Relaxed surfaces of ScMoGe (P-62m)

Miller indices refer to the conventional cell with roughly a = 6.9 Å, c = 3.9 Å. A slab's termination, or an adsorbate's site, needn't be the most stable one. Unless it was free, the lattice is the bulk crystal's, which may come from another functional.

A (10-11) slab (24 Ge, 24 Mo and 24 Sc atoms, net moment 7.2 μB), relaxed in r2SCAN with the first 26 atoms held:
72
Lattice="7.9538 0 0 1.656 12.6769 0 0 0 27.3914" pbc="T T F"
Ge 6.461 3.21 11.614
Ge 3.312 9.548 11.614
Ge 2.484 1.234 12.134
Sc 1.241 3.736 12.134
Ge 7.289 7.572 12.134
Sc 6.046 10.074 12.134
Ge 3.312 5.597 12.655
Ge 8.117 11.935 12.655
Mo 4.121 3.063 12.893
Mo 8.926 9.401 12.893
Sc 6.046 5.395 13.367
Sc 2.897 11.734 13.367
Mo 4.121 0.016 13.696
Mo 0.972 6.355 13.696
Sc 6.626 1.732 14.025
Sc 3.477 8.07 14.025
Mo 1.693 1.857 14.498
Mo 6.498 8.195 14.498
Ge 8.117 4.032 14.737
Ge 4.968 10.371 14.737
Ge 4.14 2.057 15.257
Sc 2.897 4.558 15.257
Ge 8.945 8.395 15.257
Sc 7.702 10.897 15.257
Ge 0.163 0.081 15.778
Ge 4.968 6.419 15.778
Sc 3.487 0.082 7.892
Ge 1.083 1.269 8.12
Sc 8.458 6.622 8.051
Ge 1.873 8.845 8.448
Ge 4.86 2.248 8.535
Mo 2.592 11.403 8.503
Ge 5.906 6.644 8.643
Mo 6.761 0.348 8.783
Sc 4.604 9.312 8.932
Sc 7.448 3.242 9.008
Mo 3.441 6.766 9.07
Ge 6.541 11.123 9.444
Ge 1.749 4.772 9.535
Mo 2.596 2.349 9.753
Mo 7.323 8.557 9.785
Sc 4.482 4.461 10.278
Mo 3.931 11.912 10.372
Sc 9.039 10.685 10.47
Mo 7.311 5.58 10.615
Mo 8.024 0.882 10.75
Sc 4.965 0.891 10.969
Sc 1.756 7.287 11.03
Mo 4.817 7.306 11.013
Mo 5.86 3.85 16.371
Sc 7.737 6.295 16.385
Sc 4.548 12.567 16.392
Mo 2.703 10.149 16.623
Mo 5.712 0.853 16.769
Sc 5.351 8.858 16.923
Mo 2.707 7.321 17.044
Sc 0.342 2.411 17.117
Mo 3.255 2.586 17.615
Mo 8.037 9.022 17.624
Ge 1.744 4.74 17.908
Ge 6.568 11.131 17.857
Mo 7.102 4.625 18.341
Sc 4.367 5.239 18.435
Sc 9.132 11.955 18.392
Mo 3.909 10.79 18.556
Ge 5.651 2.625 18.736
Ge 1.773 0.784 18.837
Ge 6.465 7.124 18.893
Mo 3.931 8.038 18.917
Ge 1.854 9.5 19.293
Sc 4.274 0.492 19.374
Sc 1.175 6.916 19.437

A (10-11) slab (12 Ge, 12 Mo and 12 Sc atoms, net moment 8.9 μB), relaxed in r2SCAN with the first 14 atoms held:
36
Lattice="7.0775 0 0 3.5388 7.1232 0 0 0 27.0626" pbc="T T F"
Mo 6.168 0.494 11.375
Ge 3.539 0.091 11.614
Sc 4.284 2.774 12.134
Ge 7.078 2.774 12.134
Ge 3.539 5.456 12.655
Mo 6.168 5.054 12.893
Sc 1.397 0.692 13.367
Mo 8.896 3.698 13.696
Sc 8.474 6.704 14.025
Mo 6.168 2.343 14.498
Ge 3.539 1.94 14.737
Sc 4.284 4.623 15.257
Ge 7.078 4.623 15.257
Ge 7.078 0.182 15.778
Mo 4.852 6.687 7.78
Sc 8.465 2.94 7.942
Ge 7.074 5.301 8.335
Mo 2.88 5.76 8.383
Ge 6.757 1.128 8.867
Sc 4.101 0.824 9.096
Ge 3.553 3.501 9.499
Mo 6.12 3.35 9.749
Sc 5.007 5.945 10.4
Mo 1.704 1.757 10.492
Sc 8.493 4.853 10.906
Mo 6.197 6.909 16.069
Sc 1.424 2.552 16.463
Mo 8.858 5.567 16.829
Sc 4.968 1.411 17.119
Mo 6.194 4.167 17.631
Ge 3.626 3.836 17.94
Sc 4.276 6.498 18.253
Ge 7.036 6.49 18.51
Ge 7.107 2.098 18.917
Mo 2.517 1.708 18.955
Sc 8.473 4.38 19.364
